Relaxed crystal structures

Sr2CuO2Cl2 (I4/mmm), relaxed in r2SCAN:
{"group": "I4/mmm", "cell": {"a": 3.959, "c": 15.792}, "sites": [["Cu", "2a", 0, 0, 0], ["O", "4c", 0, 0.5, 0], ["Sr", "4e", 0, 0, 0.3933], ["Cl", "4e", 0, 0, 0.1823]]}

Ca2CuO2Cl2 (I4/mmm), relaxed in HSE06:
{"group": "I4/mmm", "cell": {"a": 3.846, "c": 15.746}, "sites": [["Cu", "2a", 0, 0, 0], ["O", "4c", 0, 0.5, 0], ["Ca", "4e", 0, 0, 0.4012], ["Cl", "4e", 0, 0, 0.1764]]}

Cu2OCl2 (Fddd), relaxed in r2SCAN:
{"group": "Fddd", "origin": 2, "cell": {"a": 7.687, "b": 9.459, "c": 9.713}, "sites": [["Cu", "16c", 0, 0, 0], ["O", "8a", 0.125, 0.125, 0.125], ["Cl", "16g", 0.125, 0.125, 0.8278]]}

Cu2FeS2Cl (I-4m2), relaxed in r2SCAN:
{"group": "I-4m2", "cell": {"a": 3.74, "c": 15.907}, "sites": [["Fe", "2a", 0, 0, 0], ["S", "4f", 0, 0.5, 0.0808], ["Cu", "4e", 0, 0, 0.3444], ["Cl", "2d", 0, 0.5, 0.75]]}

Cu5Fe3S6Cl2 (I-43m), relaxed in r2SCAN:
{"group": "I-43m", "cell": {"a": 10.546}, "sites": [["Fe", "12d", 0.25, 0.5, 0], ["Cu", "12e", 0.2715, 0, 0], ["Cu", "8c", 0.2445, 0.2445, 0.2445], ["S", "24g", 0.1284, 0.1284, 0.3794], ["Cl", "8c", 0.3791, 0.3791, 0.3791]]}

Cu5Fe3O6Cl2 (I-43m), relaxed in r2SCAN:
{"group": "I-43m", "cell": {"a": 9.371}, "sites": [["Fe", "12d", 0.25, 0.5, 0], ["Cu", "12e", 0.2989, 0, 0], ["Cu", "8c", 0.2218, 0.2218, 0.2218], ["O", "24g", 0.1313, 0.1313, 0.3986], ["Cl", "8c", 0.371, 0.371, 0.371]]}

Cu5Fe3Se6Cl2 (I-43m), relaxed in r2SCAN:
{"group": "I-43m", "cell": {"a": 10.986}, "sites": [["Fe", "12d", 0.25, 0.5, 0], ["Cu", "12e", 0.2575, 0, 0], ["Cu", "8c", 0.2544, 0.2544, 0.2544], ["Se", "24g", 0.1275, 0.1275, 0.3748], ["Cl", "8c", 0.3811, 0.3811, 0.3811]]}

Ca3Cu2O4Cl2 (I4/mmm), relaxed in r2SCAN:
{"group": "I4/mmm", "cell": {"a": 3.841, "c": 21.506}, "sites": [["Ca", "2b", 0, 0, 0.5], ["Ca", "4e", 0, 0, 0.3543], ["Cu", "4e", 0, 0, 0.0707], ["O", "8g", 0, 0.5, 0.074], ["Cl", "4e", 0, 0, 0.2003]]}

Cu5Fe3S6Cl2 (P63mc), relaxed in r2SCAN:
{"group": "P6_3mc", "cell": {"a": 14.85, "c": 6.17}, "sites": [["Fe", "12d", 0.083, 0.4175, 0], ["Cu", "2b", "1/3", "2/3", 0.9828], ["Cu", "6c", 0.5763, 0.4237, 0.0103], ["Cu", "6c", 0.8258, 0.1742, 0.0117], ["Cu", "6c", 0.0911, 0.9089, 1.0054], ["S", "12d", 0.0807, 0.4143, 0.3655], ["S", "6c", 0.5828, 0.4172, 0.3752], ["S", "6c", 0.8302, 0.1698, 0.3745], ["Cl", "2b", "1/3", "2/3", 0.3795], ["Cl", "6c", 0.0821, 0.9179, 0.3849]]}

Cu5Fe3S6Cl2 (P-4m2), relaxed in r2SCAN:
{"group": "P-4m2", "cell": {"a": 3.733, "c": 21.122}, "sites": [["Cu", "1a", 0, 0, 0], ["Cu", "2e", 0, 0, 0.2399], ["Cu", "2f", 0.5, 0.5, 0.3825], ["Fe", "2f", 0.5, 0.5, 0.1224], ["Fe", "1d", 0, 0, 0.5], ["S", "2g", 0, 0.5, 0.0617], ["S", "2g", 0, 0.5, 0.8167], ["S", "2g", 0, 0.5, 0.561], ["Cl", "2g", 0, 0.5, 0.3112]]}
